Relaxed structures from a DFT study of an O vacancy in a stack of monoclinic HfO2(001) between Ti3AlC(001) electrodes

They can include metastable forms and reference structures, such as a clean host or a free molecule. Learned potentials proposed many of the starting structures, and made any amorphous part.

A periodic cell (Al24C16Hf60O119Ti56, net moment 0.5 μB), relaxed in r2SCAN:
275
Lattice="11.465 0 0 0.1213 11.555 0 -0.1703 -0.0264 27.0617" pbc="T T T"
Al 5.266 0.035 0.01
Ti 5.621 3.12 -0.002
Ti 2.595 6.072 0.037
Al 8.378 8.839 0.015
Al 11.005 0.033 0.05
Al 8.287 3.094 0.223
Al 5.439 5.794 0.209
Al 2.543 8.811 0.173
Ti 1.074 1.582 1.827
Ti 6.873 10.221 1.833
Ti 3.906 1.577 1.856
Ti 1.111 4.425 1.88
Ti 9.722 7.316 1.931
C 2.461 0.121 1.961
C 8.206 0.108 2.026
Ti 6.752 1.524 2.014
Ti 9.67 1.542 2.05
C 11.108 2.997 2.046
Ti 3.924 4.407 2.028
Ti 1.072 7.279 2.048
Ti 6.905 7.368 1.984
C 5.43 8.765 1.989
C 11.169 8.773 2.015
Ti 4.04 10.242 2.009
Ti 9.717 10.196 1.974
C 5.375 2.999 2.09
Ti 9.737 4.483 2.127
C 2.538 5.881 2.106
C 8.281 5.887 2.076
Ti 4.005 7.305 2.126
Ti 1.13 10.234 2.069
Ti 6.827 4.454 2.228
Ti 8.122 0.025 4.103
Al 5.336 0.105 4.114
Al 11.072 0.127 4.086
Ti 2.528 0.22 4.068
Al 2.508 2.991 4.13
Ti 11.226 3.04 4.143
Ti 11.083 8.696 4.113
Al 2.574 8.765 4.109
Ti 5.53 8.849 4.099
Al 8.297 8.77 4.121
Ti 5.282 2.907 4.176
Al 8.253 2.976 4.16
Ti 2.461 5.772 4.18
Al 5.405 5.889 4.176
Al 11.142 5.88 4.173
Ti 8.336 5.978 4.211
Ti 1.134 10.223 6.044
Ti 9.67 1.527 6.139
C 2.474 0.107 6.164
C 8.211 0.096 6.186
C 11.101 2.991 6.242
Ti 6.841 4.425 6.198
Ti 3.989 7.328 6.162
C 5.436 8.773 6.179
C 11.161 8.767 6.22
Ti 9.712 10.177 6.177
Ti 4.064 10.267 6.2
Ti 6.734 1.471 6.287
Ti 1.1 1.591 6.278
C 5.39 2.979 6.273
Ti 3.926 4.404 6.286
Ti 9.735 4.48 6.268
C 2.54 5.887 6.288
Ti 1.068 7.282 6.283
Ti 6.897 7.363 6.298
Ti 3.918 1.545 6.389
C 8.267 5.889 6.379
Ti 9.701 7.346 6.414
Ti 6.888 10.2 6.371
Ti 1.105 4.423 6.452
Al 2.566 8.873 8.025
Al 11.038 0.033 8.078
Al 8.279 2.916 8.068
Al 5.401 5.855 8.13
Al 5.3 0.061 8.345
Ti 8.283 0.172 8.296
Al 2.592 3.06 8.308
Al 11.096 5.857 8.264
Ti 5.377 8.604 8.262
Ti 11.317 8.957 8.345
Ti 2.387 11.536 8.271
Ti 11.1 2.749 8.376
Ti 5.363 3.178 8.35
Ti 2.651 6.148 8.435
Al 8.407 8.931 8.426
Ti 8.274 5.51 8.542
O 3.537 3.199 9.95
O 2.462 0.693 10.022
O 10.33 5.85 9.961
O 5.739 8.269 10.136
O 8.025 0.916 10.157
O 0.241 2.371 10.332
O 11.281 8.608 10.273
O 5.263 11.476 10.29
O 7.589 4.827 10.525
O 2.555 6.72 10.455
Hf 6.406 6.429 10.887
Hf 1.812 8.532 10.874
Hf 4.04 1.54 11.027
Hf 10.941 4.118 10.962
Hf 7.758 2.83 11.101
Hf 8.824 10.917 11.103
Hf 0.833 0.638 11.237
Hf 3.196 4.942 11.222
Hf 10.133 7.365 11.349
Hf 5.425 9.772 11.377
O 5.811 2.504 11.477
O 8.117 7.25 11.641
O 10.385 0.104 11.731
O 1.224 4.676 11.718
O 3.483 9.403 11.681
O 9.613 3.091 12.148
O 5.088 5.383 12.094
O 7.333 10.047 12.246
O 2.718 0.77 12.436
O 0.553 7.609 12.408
O 1.235 10.177 12.471
O 3.541 3.178 12.609
O 10.395 5.588 12.582
O 8.09 0.914 12.654
O 5.833 7.862 12.651
O 9.702 8.775 12.889
O 0.465 1.673 13.038
O 7.391 3.84 13.057
O 2.86 6.08 13.122
O 5.085 10.86 13.15
Hf 9.948 1.238 13.517
Hf 5.417 3.545 13.454
Hf 0.866 5.835 13.55
Hf 7.71 8.195 13.494
Hf 3.069 10.468 13.523
Hf 9.078 4.548 13.883
Hf 4.524 6.855 13.921
Hf 11.468 9.18 13.89
Hf 6.876 11.51 13.941
Hf 2.219 2.222 13.975
O 5.78 1.738 14.256
O 1.33 4.021 14.348
O 8.219 6.391 14.277
O 3.579 8.636 14.289
O 10.576 11.011 14.335
O 10.001 2.885 14.844
O 5.401 5.125 14.842
O 0.912 7.478 14.94
O 7.795 9.806 14.87
O 3.106 0.54 14.972
O 8.469 0.807 15.196
O 10.826 5.424 15.175
O 6.262 7.732 15.203
O 1.659 10.048 15.161
O 8.067 4.265 15.715
O 10.35 8.821 15.665
O 1.127 1.903 15.77
O 3.563 6.579 15.808
O 5.897 11.206 15.788
Hf 4.777 1.448 16.138
Hf 0.239 3.743 16.137
Hf 7.158 6.067 16.137
Hf 2.58 8.347 16.149
Hf 9.481 10.666 16.121
Hf 8.54 2.448 16.526
Hf 3.992 4.718 16.533
Hf 10.892 7.056 16.549
Hf 1.638 0.108 16.585
Hf 6.316 9.374 16.555
O 6.531 2.174 16.887
O 1.981 4.466 16.9
O 4.31 9.11 16.906
O 8.882 6.715 16.962
O 11.217 11.31 16.954
O 10.42 2.711 17.474
O 5.881 5.033 17.5
O 1.318 7.321 17.536
O 8.218 9.646 17.518
O 3.533 0.396 17.556
O 4.245 2.857 17.733
O 8.823 0.563 17.775
O 11.18 5.182 17.798
O 6.621 7.491 17.809
O 2.053 9.785 17.827
O 1.261 1.112 18.405
O 8.165 3.501 18.351
O 3.632 5.675 18.442
O 10.517 8.123 18.354
O 5.951 10.345 18.419
Hf 10.713 0.828 18.743
Hf 6.161 3.16 18.719
Hf 1.621 5.446 18.761
Hf 8.509 7.787 18.781
Hf 3.95 10.077 18.783
Hf 3.009 1.813 19.179
Hf 9.889 4.182 19.16
Hf 5.355 6.471 19.189
Hf 0.779 8.756 19.201
Hf 7.692 11.087 19.173
O 6.637 1.347 19.523
O 2.006 3.579 19.5
O 4.353 8.234 19.538
O 11.364 10.59 19.617
O 9.065 6.035 19.672
O 10.77 2.498 20.041
O 1.678 7.08 20.134
O 3.904 0.137 20.15
O 6.283 4.776 20.157
O 8.586 9.409 20.155
O 4.69 2.743 20.328
O 9.258 0.406 20.366
O 0.146 5.026 20.445
O 7.028 7.355 20.414
O 2.468 9.644 20.534
O 8.798 3.853 20.949
O 11.15 8.413 21.008
O 6.651 10.808 21.006
O 1.969 1.482 21.069
O 4.374 6.179 21.06
Hf 5.538 1.014 21.329
Hf 1.009 3.306 21.337
Hf 7.928 5.659 21.438
Hf 3.408 7.946 21.434
Hf 10.298 10.288 21.401
Hf 9.244 2.048 21.718
Hf 4.861 4.327 21.789
Hf 0.239 6.64 21.819
Hf 7.11 8.998 21.829
Hf 2.476 11.226 21.919
O 2.808 3.954 22.107
O 7.285 1.64 22.22
O 5.098 8.739 22.206
O 0.519 10.897 22.376
O 11.137 2.285 22.513
O 9.736 5.961 22.503
O 2.11 6.861 22.669
O 4.249 0.035 22.78
O 6.687 4.64 22.828
O 9.073 9.225 22.763
O 9.565 0.23 22.94
O 5.033 2.457 22.882
O 7.433 7.197 22.968
O 0.548 4.727 23.128
O 2.849 9.342 23.287
O 8.862 3.143 23.573
O 11.329 7.761 23.608
O 4.437 5.311 23.662
O 6.786 10.077 23.672
O 1.944 0.715 23.86
Hf 2.49 4.877 23.923
Hf -0.063 0.846 23.969
Hf 6.978 2.54 24.081
Hf 9.317 7.377 24.054
Hf 4.805 9.79 24.11
Hf 3.777 1.588 24.318
Hf 10.317 4.291 24.279
Hf 6.137 6.177 24.427
Hf 8.652 10.671 24.376
Hf 1.618 8.145 24.496
O 5.335 7.981 24.868
O 7.621 0.814 24.957
O 2.653 3.206 25.017
O 8.167 5.979 25.018
O 11.138 2.592 25.056
O 2.247 6.395 25.173
O 5.355 2.38 25.3
O 10.571 11.236 25.31
O 9.048 8.857 25.416
O 4.298 11.457 25.41
Al 2.408 3.032 26.947
Al 10.888 5.813 26.949
Ti 5.168 8.493 26.905
Ti 2.524 11.433 26.928
Ti 7.91 0.372 26.986
Ti 10.871 3.019 26.961
Ti 7.988 5.684 26.979
Ti 11.031 8.72 26.975

A periodic cell (Al24C16Hf60O119Ti56, net moment 0.4 μB), relaxed in r2SCAN:
275
Lattice="11.465 0 0 0.1213 11.555 0 -0.1703 -0.0264 27.0617" pbc="T T T"
Al 5.265 0.035 0.008
Al 11.003 0.033 0.049
Ti 5.62 3.12 -0.003
Ti 2.594 6.073 0.036
Al 8.377 8.839 0.015
Al 8.286 3.094 0.224
Al 5.439 5.793 0.207
Al 2.543 8.812 0.172
Ti 1.073 1.584 1.825
Ti 6.872 10.222 1.832
Ti 3.905 1.577 1.855
Ti 1.11 4.426 1.88
Ti 9.722 7.317 1.932
C 2.46 0.122 1.96
C 8.205 0.108 2.025
Ti 6.751 1.525 2.013
Ti 9.669 1.542 2.049
C 11.107 2.998 2.045
Ti 3.923 4.407 2.026
Ti 1.073 7.281 2.049
Ti 6.905 7.368 1.983
C 5.429 8.766 1.988
C 11.168 8.773 2.015
Ti 4.038 10.242 2.009
Ti 9.715 10.196 1.973
C 5.374 3 2.089
Ti 9.735 4.484 2.129
C 2.538 5.882 2.105
C 8.279 5.887 2.074
Ti 4.005 7.305 2.125
Ti 1.129 10.235 2.068
Ti 6.826 4.455 2.226
Ti 8.121 0.026 4.102
Al 5.335 0.105 4.113
Al 11.071 0.128 4.085
Ti 2.526 0.221 4.066
Al 2.507 2.992 4.129
Ti 11.225 3.04 4.142
Ti 11.082 8.697 4.113
Al 2.573 8.765 4.109
Ti 5.53 8.849 4.098
Al 8.296 8.77 4.12
Ti 5.28 2.907 4.175
Al 8.251 2.977 4.159
Ti 2.461 5.773 4.179
Al 5.404 5.889 4.175
Al 11.141 5.88 4.172
Ti 8.334 5.979 4.21
Ti 1.132 10.224 6.043
Ti 9.669 1.527 6.138
C 2.473 0.108 6.163
C 8.209 0.097 6.185
C 11.1 2.992 6.241
Ti 6.839 4.426 6.198
Ti 3.988 7.328 6.161
C 5.434 8.773 6.178
C 11.159 8.768 6.219
Ti 9.71 10.177 6.176
Ti 4.062 10.267 6.199
Ti 6.733 1.472 6.286
Ti 1.099 1.592 6.278
C 5.388 2.98 6.272
Ti 3.923 4.404 6.285
Ti 9.734 4.48 6.266
C 2.539 5.887 6.287
Ti 1.066 7.283 6.282
Ti 6.897 7.365 6.298
Ti 3.917 1.544 6.387
C 8.265 5.889 6.378
Ti 9.701 7.346 6.413
Ti 6.886 10.202 6.37
Ti 1.103 4.424 6.451
Al 2.564 8.873 8.025
Al 11.036 0.034 8.077
Al 8.277 2.917 8.067
Al 5.4 5.855 8.128
Al 5.297 0.061 8.344
Ti 8.28 0.172 8.295
Al 2.59 3.059 8.307
Ti 5.361 3.18 8.35
Al 11.095 5.858 8.263
Ti 5.374 8.605 8.261
Ti 11.315 8.957 8.343
Ti 2.385 11.537 8.27
Ti 11.098 2.75 8.375
Ti 2.65 6.149 8.434
Al 8.404 8.931 8.423
Ti 8.275 5.513 8.542
O 3.535 3.199 9.948
O 2.46 0.695 10.021
O 10.324 5.849 9.96
O 5.734 8.269 10.135
O 8.023 0.915 10.156
O 0.239 2.372 10.331
O 11.279 8.606 10.271
O 5.26 11.478 10.288
O 7.585 4.825 10.525
O 2.551 6.72 10.454
Hf 6.404 6.429 10.886
Hf 1.81 8.532 10.872
Hf 4.037 1.541 11.028
Hf 10.938 4.118 10.962
Hf 7.756 2.83 11.101
Hf 8.822 10.917 11.102
Hf 0.83 0.64 11.235
Hf 3.194 4.943 11.221
Hf 10.13 7.366 11.348
Hf 5.421 9.773 11.374
O 5.808 2.505 11.474
O 8.114 7.25 11.64
O 10.383 0.105 11.73
O 1.221 4.676 11.717
O 3.479 9.405 11.68
O 9.611 3.091 12.147
O 5.085 5.383 12.093
O 7.329 10.047 12.243
O 2.714 0.771 12.435
O 0.55 7.609 12.406
O 1.231 10.177 12.47
O 3.538 3.178 12.608
O 10.392 5.588 12.581
O 5.831 7.862 12.649
O 8.087 0.914 12.652
O 9.699 8.776 12.886
O 0.461 1.675 13.036
O 7.388 3.839 13.057
O 2.857 6.081 13.12
O 5.081 10.863 13.146
Hf 9.945 1.239 13.516
Hf 5.413 3.546 13.453
Hf 0.863 5.836 13.549
Hf 7.706 8.195 13.492
Hf 3.066 10.468 13.522
Hf 9.075 4.549 13.882
Hf 4.521 6.856 13.919
Hf 11.464 9.182 13.889
Hf 6.872 11.511 13.939
Hf 2.215 2.223 13.974
O 5.775 1.738 14.254
O 1.327 4.022 14.348
O 8.215 6.391 14.275
O 3.576 8.637 14.287
O 10.573 11.012 14.334
O 9.997 2.885 14.843
O 5.397 5.126 14.841
O 0.908 7.479 14.939
O 7.791 9.807 14.868
O 3.103 0.541 14.97
O 8.465 0.807 15.194
O 10.823 5.424 15.174
O 6.258 7.732 15.202
O 1.655 10.048 15.16
O 8.063 4.266 15.714
O 10.346 8.822 15.663
O 1.123 1.904 15.768
O 3.56 6.58 15.807
O 5.892 11.206 15.786
Hf 4.773 1.448 16.137
Hf 0.235 3.744 16.136
Hf 7.154 6.067 16.136
Hf 2.576 8.348 16.148
Hf 9.477 10.667 16.12
Hf 8.535 2.449 16.525
Hf 3.988 4.719 16.532
Hf 10.888 7.057 16.548
Hf 1.634 0.109 16.585
Hf 6.312 9.375 16.554
O 6.526 2.175 16.886
O 1.977 4.466 16.9
O 4.306 9.11 16.905
O 8.878 6.717 16.96
O 11.213 11.311 16.953
O 10.416 2.712 17.472
O 5.877 5.034 17.499
O 1.314 7.323 17.535
O 8.214 9.647 17.516
O 3.529 0.397 17.555
O 4.241 2.858 17.731
O 8.819 0.564 17.774
O 11.176 5.183 17.797
O 6.616 7.493 17.808
O 2.049 9.786 17.826
O 8.16 3.502 18.349
O 1.257 1.114 18.404
O 3.628 5.676 18.441
O 10.512 8.124 18.353
O 5.947 10.346 18.417
Hf 10.708 0.829 18.742
Hf 6.157 3.161 18.718
Hf 1.616 5.447 18.761
Hf 8.504 7.788 18.78
Hf 3.946 10.078 18.782
Hf 3.004 1.814 19.178
Hf 9.885 4.184 19.158
Hf 5.351 6.472 19.189
Hf 0.774 8.758 19.201
Hf 7.687 11.088 19.172
O 6.632 1.348 19.522
O 2.002 3.58 19.5
O 4.349 8.235 19.538
O 11.361 10.591 19.617
O 9.059 6.036 19.67
O 10.764 2.5 20.039
O 3.9 0.138 20.148
O 1.674 7.081 20.133
O 6.278 4.777 20.156
O 8.581 9.411 20.153
O 4.685 2.744 20.327
O 9.254 0.407 20.365
O 0.141 5.027 20.444
O 7.023 7.356 20.415
O 2.463 9.645 20.533
O 8.793 3.854 20.948
O 11.145 8.414 21.006
O 6.646 10.808 21.004
O 1.965 1.482 21.067
O 4.369 6.18 21.059
Hf 5.533 1.014 21.328
Hf 1.003 3.306 21.337
Hf 7.923 5.661 21.437
Hf 3.403 7.947 21.434
Hf 10.294 10.289 21.401
Hf 9.24 2.049 21.716
Hf 4.855 4.328 21.788
Hf 0.234 6.641 21.819
Hf 7.105 8.999 21.829
Hf 2.47 11.228 21.919
O 2.801 3.955 22.107
O 7.281 1.641 22.218
O 5.093 8.739 22.205
O 0.514 10.896 22.378
O 11.135 2.279 22.507
O 9.732 5.967 22.5
O 2.105 6.86 22.668
O 4.243 0.036 22.779
O 6.682 4.64 22.826
O 9.067 9.227 22.761
O 9.56 0.231 22.939
O 5.028 2.458 22.88
O 7.427 7.199 22.97
O 0.538 4.727 23.13
O 2.845 9.341 23.288
O 8.859 3.145 23.57
O 11.324 7.765 23.607
O 4.434 5.311 23.663
O 6.78 10.08 23.67
O 1.938 0.717 23.86
Hf 2.483 4.878 23.922
Hf -0.068 0.85 23.969
Hf 6.973 2.541 24.079
Hf 9.314 7.382 24.052
Hf 4.8 9.789 24.11
Hf 3.773 1.588 24.317
Hf 10.304 4.302 24.283
Hf 6.136 6.176 24.425
Hf 8.645 10.674 24.373
Hf 1.614 8.145 24.496
O 5.331 7.98 24.867
O 7.617 0.817 24.956
O 2.649 3.206 25.016
O 8.177 5.965 25.009
O 11.13 2.601 25.052
O 2.246 6.396 25.173
O 5.35 2.382 25.299
O 10.564 11.238 25.31
O 9.035 8.859 25.413
O 4.293 11.457 25.409
Al 2.407 3.033 26.945
Ti 5.168 8.492 26.903
Ti 2.524 11.435 26.927
Ti 7.908 0.372 26.986
Ti 10.869 3.023 26.959
Ti 7.99 5.682 26.976
Al 10.888 5.817 26.953
Ti 11.033 8.719 26.977

A periodic cell (Al24C16Hf60O119Ti56, net moment 0.6 μB), relaxed in r2SCAN:
275
Lattice="11.465 0 0 0.1213 11.555 0 -0.1703 -0.0264 27.0617" pbc="T T T"
Al 5.262 0.034 0.01
Ti 5.618 3.119 -0.002
Ti 2.59 6.072 0.038
Al 8.375 8.837 0.016
Al 11 0.032 0.05
Al 8.284 3.092 0.224
Al 5.436 5.792 0.208
Al 2.539 8.811 0.174
Ti 1.07 1.581 1.827
Ti 6.869 10.219 1.833
Ti 3.901 1.577 1.856
Ti 1.107 4.424 1.881
Ti 9.718 7.315 1.933
C 2.457 0.12 1.961
C 8.202 0.107 2.026
Ti 6.747 1.523 2.014
Ti 9.666 1.54 2.05
C 11.104 2.996 2.047
Ti 3.92 4.406 2.027
Ti 6.901 7.366 1.984
C 5.426 8.764 1.989
C 11.165 8.772 2.016
Ti 4.035 10.241 2.009
Ti 9.713 10.194 1.974
C 5.371 2.998 2.089
Ti 9.732 4.482 2.129
C 2.534 5.88 2.106
C 8.277 5.886 2.075
Ti 1.069 7.279 2.051
Ti 4.002 7.304 2.126
Ti 1.126 10.234 2.07
Ti 6.823 4.453 2.227
Ti 8.118 0.023 4.102
Al 5.331 0.103 4.113
Al 11.068 0.126 4.086
Ti 2.523 0.22 4.068
Al 2.503 2.99 4.13
Ti 11.222 3.038 4.144
Ti 11.079 8.695 4.115
Al 2.57 8.763 4.11
Ti 5.526 8.847 4.099
Al 8.292 8.768 4.121
Ti 5.276 2.906 4.175
Al 8.248 2.975 4.16
Ti 2.458 5.771 4.181
Al 5.4 5.888 4.176
Al 11.137 5.878 4.174
Ti 8.331 5.977 4.212
Ti 1.129 10.221 6.044
Ti 9.665 1.526 6.14
C 2.469 0.106 6.165
C 8.206 0.095 6.185
C 11.097 2.99 6.243
Ti 6.836 4.423 6.198
Ti 3.985 7.326 6.164
C 5.431 8.771 6.179
C 11.155 8.766 6.221
Ti 9.708 10.176 6.176
Ti 4.059 10.265 6.2
Ti 6.728 1.468 6.285
Ti 1.096 1.59 6.28
C 5.385 2.978 6.27
Ti 3.921 4.404 6.287
Ti 9.73 4.477 6.27
C 2.535 5.886 6.289
Ti 1.062 7.28 6.285
Ti 6.892 7.36 6.3
Ti 3.913 1.544 6.388
C 8.262 5.887 6.38
Ti 9.697 7.344 6.418
Ti 6.883 10.199 6.367
Ti 1.1 4.422 6.453
Al 2.561 8.872 8.026
Al 11.034 0.032 8.078
Al 8.271 2.91 8.068
Al 5.396 5.851 8.134
Al 5.296 0.06 8.343
Ti 8.279 0.166 8.294
Al 2.588 3.06 8.309
Ti 5.363 3.17 8.346
Al 11.092 5.856 8.266
Ti 5.372 8.604 8.262
Ti 11.311 8.956 8.346
Ti 2.384 11.535 8.272
Ti 11.096 2.748 8.376
Ti 2.644 6.148 8.436
Al 8.4 8.933 8.418
Ti 8.265 5.499 8.545
O 2.461 0.69 10.024
O 3.529 3.199 9.952
O 10.337 5.85 9.966
O 5.737 8.273 10.135
O 8.028 0.927 10.151
O 0.239 2.37 10.331
O 11.275 8.607 10.275
O 5.262 11.48 10.289
O 7.593 4.838 10.532
O 2.55 6.722 10.456
Hf 6.404 6.435 10.889
Hf 1.81 8.534 10.874
Hf 4.037 1.543 11.029
Hf 10.943 4.117 10.965
Hf 7.755 2.84 11.1
Hf 8.819 10.93 11.102
Hf 0.832 0.639 11.238
Hf 3.196 4.945 11.223
Hf 10.135 7.363 11.355
Hf 5.423 9.775 11.375
O 5.808 2.509 11.474
O 8.117 7.264 11.633
O 10.383 0.106 11.733
O 1.225 4.676 11.721
O 3.48 9.407 11.68
O 9.611 3.094 12.149
O 5.087 5.386 12.096
O 7.332 10.051 12.244
O 2.716 0.773 12.437
O 0.555 7.61 12.409
O 1.232 10.18 12.471
O 3.54 3.18 12.611
O 10.395 5.589 12.585
O 5.833 7.865 12.65
O 8.088 0.917 12.652
O 9.703 8.771 12.896
O 0.463 1.676 13.038
O 7.389 3.842 13.059
O 2.86 6.082 13.123
O 5.082 10.864 13.148
Hf 9.945 1.241 13.518
Hf 5.414 3.548 13.456
Hf 7.71 8.199 13.494
Hf 3.068 10.47 13.524
Hf 0.866 5.837 13.553
Hf 9.077 4.55 13.884
Hf 4.524 6.858 13.921
Hf 11.467 9.183 13.893
Hf 6.873 11.513 13.941
Hf 2.217 2.225 13.976
O 5.777 1.74 14.255
O 8.214 6.392 14.273
O 3.577 8.639 14.288
O 10.574 11.014 14.335
O 1.329 4.023 14.351
O 9.999 2.887 14.845
O 5.399 5.128 14.843
O 0.911 7.48 14.942
O 7.793 9.809 14.869
O 3.105 0.543 14.972
O 8.466 0.81 15.194
O 10.825 5.426 15.177
O 6.26 7.735 15.203
O 1.658 10.05 15.162
O 8.065 4.268 15.716
O 10.35 8.825 15.669
O 1.125 1.905 15.771
O 3.562 6.582 15.809
O 5.894 11.208 15.788
Hf 4.775 1.45 16.138
Hf 0.237 3.745 16.138
Hf 7.155 6.069 16.137
Hf 2.578 8.349 16.15
Hf 9.479 10.669 16.122
Hf 8.537 2.45 16.527
Hf 3.99 4.72 16.534
Hf 1.636 0.111 16.587
Hf 10.89 7.059 16.551
Hf 6.314 9.377 16.556
O 6.528 2.177 16.887
O 1.978 4.468 16.901
O 4.308 9.112 16.907
O 8.879 6.719 16.96
O 11.214 11.314 16.954
O 10.417 2.714 17.474
O 5.879 5.036 17.501
O 1.316 7.324 17.537
O 8.216 9.648 17.518
O 3.531 0.399 17.556
O 4.242 2.86 17.733
O 8.82 0.565 17.775
O 11.178 5.184 17.8
O 6.618 7.494 17.81
O 2.051 9.788 17.828
O 1.258 1.115 18.406
O 8.162 3.503 18.351
O 3.63 5.677 18.443
O 10.514 8.124 18.356
O 5.948 10.347 18.419
Hf 10.71 0.83 18.744
Hf 6.158 3.162 18.719
Hf 1.618 5.448 18.763
Hf 8.506 7.789 18.782
Hf 3.948 10.079 18.784
Hf 3.006 1.815 19.18
Hf 9.886 4.184 19.16
Hf 5.353 6.473 19.191
Hf 0.776 8.758 19.203
Hf 7.689 11.09 19.173
O 6.633 1.349 19.523
O 2.002 3.581 19.501
O 4.349 8.236 19.539
O 11.361 10.592 19.618
O 9.06 6.037 19.671
O 10.766 2.501 20.041
O 1.675 7.081 20.135
O 3.901 0.139 20.151
O 6.279 4.778 20.157
O 8.582 9.411 20.155
O 4.686 2.745 20.328
O 9.255 0.408 20.366
O 0.142 5.028 20.446
O 7.025 7.356 20.416
O 2.464 9.645 20.535
O 8.795 3.855 20.95
O 11.147 8.415 21.009
O 6.648 10.81 21.006
O 1.966 1.483 21.069
O 4.371 6.181 21.061
Hf 5.534 1.015 21.33
Hf 1.004 3.307 21.338
Hf 7.924 5.661 21.438
Hf 3.404 7.947 21.436
Hf 10.295 10.29 21.402
Hf 9.241 2.05 21.718
Hf 4.856 4.328 21.789
Hf 0.235 6.641 21.82
Hf 7.106 9 21.83
Hf 2.471 11.228 21.92
O 2.802 3.956 22.107
O 7.282 1.642 22.22
O 5.094 8.74 22.206
O 0.515 10.898 22.378
O 11.136 2.281 22.51
O 9.732 5.967 22.502
O 2.106 6.861 22.67
O 4.245 0.036 22.781
O 6.683 4.641 22.828
O 9.068 9.227 22.763
O 9.561 0.232 22.94
O 5.029 2.458 22.882
O 7.428 7.199 22.971
O 0.54 4.728 23.131
O 2.845 9.341 23.288
O 8.859 3.145 23.572
O 11.325 7.764 23.609
O 4.434 5.311 23.664
O 6.781 10.079 23.673
O 1.939 0.716 23.861
Hf 2.484 4.878 23.923
Hf -0.067 0.849 23.971
Hf 6.974 2.542 24.081
Hf 9.313 7.38 24.053
Hf 4.801 9.789 24.111
Hf 3.773 1.588 24.319
Hf 10.307 4.299 24.285
Hf 6.136 6.176 24.427
Hf 8.647 10.674 24.376
Hf 1.615 8.145 24.497
O 5.331 7.98 24.869
O 7.618 0.817 24.957
O 2.649 3.206 25.017
O 8.174 5.968 25.012
O 11.131 2.599 25.054
O 2.243 6.395 25.174
O 5.351 2.378 25.301
O 10.566 11.236 25.31
O 9.039 8.858 25.416
O 4.292 11.456 25.41
Al 2.404 3.032 26.946
Ti 5.165 8.491 26.905
Ti 2.521 11.433 26.929
Ti 7.905 0.371 26.987
Ti 10.867 3.02 26.961
Ti 7.987 5.68 26.977
Al 10.885 5.815 26.954
Ti 11.03 8.717 26.978
